Relaxed structures: Fd-3m YNi2(111) on R-3m PdCoO2(0001)

1 cell of YNi2(111) on 3 of PdCoO2(0001), with [1-10] along [10-10]; the film is strained by −2.8% and −2.8% in the plane and +2.3% along its normal. The learned potential PET-MAD placed the film on the substrate, for up to three pairs of terminations. DFT then relaxed up to 6 Å on each side of the interface, with the rest of the substrate held and the rest of the film rigid, and the same atoms of each slab alone.

The interface (6 Co, 12 Ni, 12 O, 6 Pd and 6 Y atoms), relaxed in r2SCAN+rVV10:
42
Lattice="0 4.8792 0 -4.2255 -2.4396 0 0 0 38.4" pbc="T T F"
Pd -4.216 -2.426 7.586
Pd -2.807 0.014 7.586
Pd -1.399 2.454 7.586
O -2.819 0.003 9.65
O -0.002 0.003 9.65
O -1.411 2.442 9.65
Co -2.82 -1.624 10.589
Co -1.411 0.815 10.589
Co -0.003 3.255 10.589
O -1.411 -0.811 11.544
O -2.82 1.629 11.544
O -0.002 1.629 11.544
Pd -4.222 -0.812 13.532
Pd -2.813 1.627 13.531
Pd -1.405 4.066 13.534
O -4.216 -0.814 15.532
O -2.806 1.625 15.535
O -1.397 4.063 15.544
Co -2.806 0.006 16.48
Co -4.207 2.434 16.479
Co -1.404 2.432 16.481
O -2.834 -1.587 17.535
O -1.353 0.812 17.528
O -0.007 3.21 17.526
Ni -4.176 -0.837 19.077
Y -1.374 4.059 19.122
Ni -3.47 0.39 21.021
Ni -1.366 1.622 21.016
Ni -3.484 2.826 21.021
Y -1.363 4.051 22.429
Ni -2.768 1.612 23.071
Y -4.177 -0.826 23.608
Ni -2.066 0.386 25.16
Ni -4.179 1.609 25.158
Ni -2.068 2.826 25.158
Y -4.181 -0.832 26.686
Ni -1.363 4.047 27.226
Y -2.771 1.608 27.794
Ni -2.772 -0.834 29.314
Ni -0.659 0.385 29.312
Ni -0.657 2.827 29.313
Y -2.761 1.605 30.866

The strained slab of Fd-3m YNi2(111) alone (12 Ni and 6 Y atoms), relaxed in r2SCAN+rVV10:
18
Lattice="0 4.8792 0 -4.2255 -2.4396 0 0 0 25.6" pbc="T T F"
Ni -4.144 -0.826 6.939
Y -1.324 4.058 6.986
Ni -3.437 0.4 8.801
Ni -1.338 1.611 8.8
Ni -3.438 2.823 8.8
Y -1.329 4.051 10.239
Ni -2.736 1.615 10.866
Y -4.145 -0.825 11.395
Ni -2.033 0.391 12.945
Ni -4.146 1.614 12.943
Ni -2.034 2.831 12.943
Y -4.147 -0.827 14.471
Ni -1.329 4.052 15.011
Y -2.737 1.612 15.579
Ni -2.738 -0.829 17.099
Ni -0.625 0.389 17.097
Ni -0.623 2.832 17.098
Y -2.727 1.609 18.651

The interface (6 Co, 12 Ni, 12 O, 6 Pd and 6 Y atoms), relaxed in r2SCAN+rVV10:
42
Lattice="0 4.8792 0 -4.2255 -2.4396 0 0 0 38.4" pbc="T T F"
Pd -4.216 -2.426 7.441
Pd -2.807 0.014 7.441
Pd -1.399 2.454 7.441
O -2.819 0.003 9.506
O -0.002 0.003 9.506
O -1.411 2.442 9.506
Co -2.82 -1.624 10.445
Co -1.411 0.815 10.445
Co -0.003 3.255 10.445
O -1.411 -0.811 11.4
O -2.82 1.629 11.4
O -0.002 1.629 11.4
Pd -1.414 -0.812 13.389
Pd -2.823 1.627 13.389
Pd -0.006 1.627 13.391
O -1.417 -0.813 15.389
O -2.826 1.627 15.389
O -0.009 1.627 15.395
Co -2.82 0.004 16.339
Co -1.424 2.443 16.339
Co -0.009 4.872 16.339
O -2.836 -1.619 17.356
O -1.407 0.818 17.356
O -0.011 3.241 17.356
Y -0.01 1.625 18.874
Ni -2.134 0.41 20.931
Ni -2.14 2.835 20.931
Ni -0.013 4.059 20.932
Y -0.022 1.621 22.267
Ni -1.43 -0.819 22.944
Y -2.838 1.623 23.513
Ni -2.84 -0.82 25.036
Ni -0.729 0.398 25.036
Ni -0.727 2.837 25.038
Y -2.841 1.619 26.59
Ni -0.024 1.619 27.088
Y -1.433 -0.821 27.726
Ni -3.554 -2.028 29.166
Ni -3.554 0.387 29.167
Ni -1.418 1.619 29.165
Y -1.433 -0.82 30.978
Ni -2.835 1.622 31.027

The strained slab of Fd-3m YNi2(111) alone (12 Ni and 6 Y atoms), relaxed in r2SCAN+rVV10:
18
Lattice="0 4.8792 0 -4.2255 -2.4396 0 0 0 25.6" pbc="T T F"
Y -0.027 1.614 6.943
Ni -2.146 0.398 8.494
Ni -2.147 2.824 8.502
Ni -0.023 4.051 8.494
Y -0.027 1.617 10.011
Ni -1.434 -0.821 10.554
Y -2.843 1.619 11.127
Ni -2.843 -0.82 12.655
Ni -0.732 0.397 12.656
Ni -0.73 2.836 12.658
Y -2.844 1.618 14.209
Ni -0.027 1.618 14.707
Y -1.436 -0.821 15.346
Ni -3.556 -2.028 16.786
Ni -3.557 0.386 16.786
Ni -1.421 1.619 16.784
Y -1.436 -0.82 18.597
Ni -2.837 1.622 18.647

The interface (6 Co, 12 Ni, 12 O, 6 Pd and 6 Y atoms), relaxed in r2SCAN+rVV10:
42
Lattice="0 4.8792 0 -4.2255 -2.4396 0 0 0 35.84" pbc="T T F"
O -2.816 -1.619 6.758
O -4.225 0.821 6.758
O -1.407 0.821 6.758
Co -1.409 -0.806 7.625
Co -2.817 1.634 7.625
Co 0 1.634 7.625
O -4.224 -2.432 8.611
O -2.816 0.007 8.611
O -1.407 2.447 8.611
Pd -4.223 -2.437 10.575
Pd -2.814 0.003 10.575
Pd -1.406 2.442 10.575
O -4.223 -2.439 12.565
O -2.814 0.001 12.565
O -1.406 2.441 12.564
Co -4.224 0.813 13.523
Co -1.407 0.816 13.523
Co -2.813 3.254 13.523
O -2.805 1.629 14.484
O -0.004 1.635 14.485
O -1.408 4.058 14.485
Pd -0.232 1.472 16.612
Pd -2.821 1.914 16.61
Pd -1.153 3.937 16.619
Y -2.814 0.01 18.333
Ni -4.22 -2.43 18.841
Y -1.404 2.451 19.336
Ni -3.521 -1.219 20.945
Ni -1.4 0.008 20.943
Ni -3.52 1.231 20.942
Y -1.406 2.444 22.452
Ni -2.814 0.006 23.024
Y -4.223 -2.435 23.576
Ni -2.115 -1.209 25.113
Ni -4.216 0.005 25.113
Ni -2.115 1.216 25.112
Y -4.223 -2.436 26.668
Ni -1.407 2.443 27.14
Y -2.814 0.003 28.003
Ni -0.701 1.218 29.142
Ni -2.82 2.441 29.141
Ni -0.701 3.666 29.142

The strained slab of Fd-3m YNi2(111) alone (12 Ni and 6 Y atoms), relaxed in r2SCAN+rVV10:
18
Lattice="0 4.8792 0 -4.2255 -2.4396 0 0 0 25.6" pbc="T T F"
Y -2.805 0.013 7.165
Ni -4.213 -2.425 8.077
Y -1.393 2.458 8.619
Ni -3.501 -1.192 10.095
Ni -1.419 0.011 10.098
Ni -3.5 1.213 10.098
Y -1.399 2.45 11.673
Ni -2.808 0.01 12.228
Y -4.215 -2.428 12.742
Ni -2.107 -1.202 14.304
Ni -4.208 0.012 14.304
Ni -2.107 1.223 14.303
Y -4.215 -2.429 15.859
Ni -1.399 2.45 16.331
Y -2.807 0.011 17.194
Ni -0.693 1.226 18.334
Ni -2.812 2.448 18.332
Ni -0.693 3.673 18.333
